Relaxed surfaces of CuAl2O4 (Fd-3m)

Miller indices refer to the conventional cell with roughly a = 8.1 Å. A slab's termination, or an adsorbate's site, needn't be the most stable one. Unless it was free, the lattice is the bulk crystal's, which may come from another functional.

A (311) slab with Cl added as an adsorbate (32 Al, 1 Cl, 16 Cu and 64 O atoms, net moment 0.8 μB), relaxed in r2SCAN with the first 73 atoms held:
113
Lattice="9.784 0 0 3.3506 10.95 0 0 0 23.9726" pbc="T T F"
Al 6.048 5.644 6.158
O 6.677 1.108 6.434
O 6.716 4.11 6.366
O 7.463 6.541 6.388
O 9.097 9.081 6.421
O 0.757 1.197 6.541
O 1.646 3.922 6.529
O 2.28 6.803 6.509
O 4.494 6.088 6.615
Cu 8.621 1.482 6.689
Cu 10.398 7.66 6.68
O 3.402 9.447 6.678
Al 2.897 5.127 6.95
Al 3.767 7.748 7.018
Al 2.175 2.243 7.086
Al 4.799 10.547 7.136
Cu 5.655 2.484 7.235
Al 8.135 4.986 7.221
Cu 7.53 8.459 7.246
O 2.978 0.596 7.349
Al 9.993 10.426 7.282
O 3.899 3.333 7.51
O 5.656 8.726 7.55
O 8.899 3.401 7.76
O 9.659 5.832 7.784
O 8.217 0.253 8.078
O 10.85 8.848 8.084
Al 10.531 4.229 8.221
Al 12.416 9.647 8.487
O 2.426 5.108 8.7
O 1.682 2.702 8.78
O 3.571 7.974 8.82
Cu 4.088 0.246 8.851
O 4.241 10.442 8.885
O 7.485 5.19 8.973
O 9.26 10.621 8.992
O 6.577 2.385 9.078
O 8.392 7.968 9.144
Al 3.274 3.512 9.344
Al 5.126 8.891 9.407
Al 8.122 3.414 9.485
Al 9.057 6.251 9.525
Cu 5.795 5.713 9.583
Al 7.346 0.723 9.682
Cu 0.729 1.242 9.726
Al 9.923 8.923 9.701
O 9.662 4.468 9.936
Cu 2.517 6.689 9.875
O 4.019 1.912 10.073
O 4.798 4.29 10.121
O 6.597 9.831 10.126
O 5.918 7.419 10.211
O 11.464 9.952 10.159
O 8.733 1.842 10.259
O 10.5 7.172 10.306
Al 5.627 2.644 10.687
Al 7.505 8.305 10.781
O 2.632 3.778 11.161
O 4.398 9.108 11.209
O 1.667 0.998 11.309
O 6.534 1.12 11.342
O 7.213 3.532 11.256
O 8.333 6.659 11.346
O 9.112 9.037 11.394
O 3.47 6.482 11.531
Cu 10.616 4.257 11.594
Cu 12.402 9.708 11.743
Al 3.208 2.027 11.767
Al 5.785 10.227 11.786
Al 4.075 4.698 11.943
Al 5.009 7.536 11.983
Al 8.005 2.059 12.062
Al 9.857 7.437 12.124
Cu 7.388 5.215 11.999
O 4.737 2.982 12.326
O 6.551 8.567 12.393
O 3.875 0.33 12.48
O 5.647 5.759 12.454
O 8.883 0.501 12.58
O 9.563 2.96 12.615
Cu 9.053 10.703 12.61
O 10.724 5.847 12.743
O 11.456 8.25 12.684
Al 0.701 1.317 12.993
Al 2.599 6.707 13.274
O 2.279 2.107 13.385
O 4.917 10.707 13.398
O 3.5 5.104 13.702
O 4.254 7.533 13.72
O 7.463 2.228 13.91
O 9.226 7.633 13.942
O 10.152 10.354 14.12
Al 3.147 0.541 14.191
Al 5.112 5.931 14.228
Al 8.333 0.401 14.336
Cu 5.612 2.612 14.266
Cu 7.439 8.382 14.262
Al 9.277 3.234 14.41
Al 10.951 8.699 14.382
O 8.532 4.907 14.51
Al 10.152 5.833 14.476
Cu 2.698 3.372 14.736
Cu 4.506 9.424 14.737
O 9.708 1.527 14.761
O 10.78 4.164 14.94
O 11.454 7.015 14.915
O 12.384 9.741 14.903
O 4.024 1.925 15.032
O 5.758 4.433 15.047
O 6.489 6.811 15.048
O 6.454 9.827 15.015
Al 7.193 5.297 15.601
Cl 7.917 5.06 17.57

A (311) slab (32 Al, 16 Cu and 64 O atoms), relaxed in r2SCAN with the first 73 atoms held:
112
Lattice="9.784 0 0 3.3506 10.95 0 0 0 23.9726" pbc="T T F"
Al 6.048 5.644 6.158
O 6.677 1.108 6.434
O 6.716 4.11 6.366
O 7.463 6.541 6.388
O 9.097 9.081 6.421
O 0.757 1.197 6.541
O 1.646 3.922 6.529
O 2.28 6.803 6.509
O 4.494 6.088 6.615
Cu 8.621 1.482 6.689
Cu 10.398 7.66 6.68
O 3.402 9.447 6.678
Al 2.897 5.127 6.95
Al 3.767 7.748 7.018
Al 2.175 2.243 7.086
Al 4.799 10.547 7.136
Cu 5.655 2.484 7.235
Al 8.135 4.986 7.221
Cu 7.53 8.459 7.246
O 2.978 0.596 7.349
Al 9.993 10.426 7.282
O 3.899 3.333 7.51
O 5.656 8.726 7.55
O 8.899 3.401 7.76
O 9.659 5.832 7.784
O 8.217 0.253 8.078
O 10.85 8.848 8.084
Al 10.531 4.229 8.221
Al 12.416 9.647 8.487
O 2.426 5.108 8.7
O 1.682 2.702 8.78
O 3.571 7.974 8.82
Cu 4.088 0.246 8.851
O 4.241 10.442 8.885
O 7.485 5.19 8.973
O 9.26 10.621 8.992
O 6.577 2.385 9.078
O 8.392 7.968 9.144
Al 3.274 3.512 9.344
Al 5.126 8.891 9.407
Al 8.122 3.414 9.485
Al 9.057 6.251 9.525
Cu 5.795 5.713 9.583
Al 7.346 0.723 9.682
Cu 0.729 1.242 9.726
Al 9.923 8.923 9.701
O 9.662 4.468 9.936
Cu 2.517 6.689 9.875
O 4.019 1.912 10.073
O 4.798 4.29 10.121
O 6.597 9.831 10.126
O 5.918 7.419 10.211
O 11.464 9.952 10.159
O 8.733 1.842 10.259
O 10.5 7.172 10.306
Al 5.627 2.644 10.687
Al 7.505 8.305 10.781
O 2.632 3.778 11.161
O 4.398 9.108 11.209
O 1.667 0.998 11.309
O 6.534 1.12 11.342
O 7.213 3.532 11.256
O 8.333 6.659 11.346
O 9.112 9.037 11.394
O 3.47 6.482 11.531
Cu 10.616 4.257 11.594
Cu 12.402 9.708 11.743
Al 3.208 2.027 11.767
Al 5.785 10.227 11.786
Al 4.075 4.698 11.943
Al 5.009 7.536 11.983
Al 8.005 2.059 12.062
Al 9.857 7.437 12.124
Cu 7.337 5.237 11.886
O 4.74 2.982 12.324
O 6.554 8.564 12.389
O 3.871 0.329 12.476
O 5.647 5.76 12.496
O 8.891 0.508 12.583
O 9.557 2.978 12.649
Cu 9.043 10.705 12.617
O 11.45 8.248 12.687
O 10.706 5.842 12.765
Al 0.714 1.302 12.981
Al 2.6 6.719 13.247
O 2.28 2.102 13.384
O 4.914 10.697 13.391
O 3.474 5.117 13.684
O 4.232 7.549 13.708
O 7.469 2.216 13.914
O 9.23 7.611 13.958
O 10.152 10.351 14.119
Al 3.137 0.524 14.186
Cu 5.599 2.487 14.219
Al 4.997 5.964 14.248
Cu 7.474 8.463 14.232
Al 8.33 0.405 14.331
Al 10.958 8.707 14.382
Al 9.37 3.206 14.451
Al 10.229 5.829 14.515
O 9.727 1.506 14.79
Cu 2.735 3.292 14.786
Cu 4.509 9.47 14.779
O 8.636 4.861 14.853
O 11.485 7.029 14.938
O 12.374 9.755 14.927
O 4.031 1.871 15.047
O 10.852 4.153 14.954
O 6.454 9.843 15.035
O 5.666 4.407 15.083
O 6.415 6.839 15.107
Al 7.082 5.303 15.315
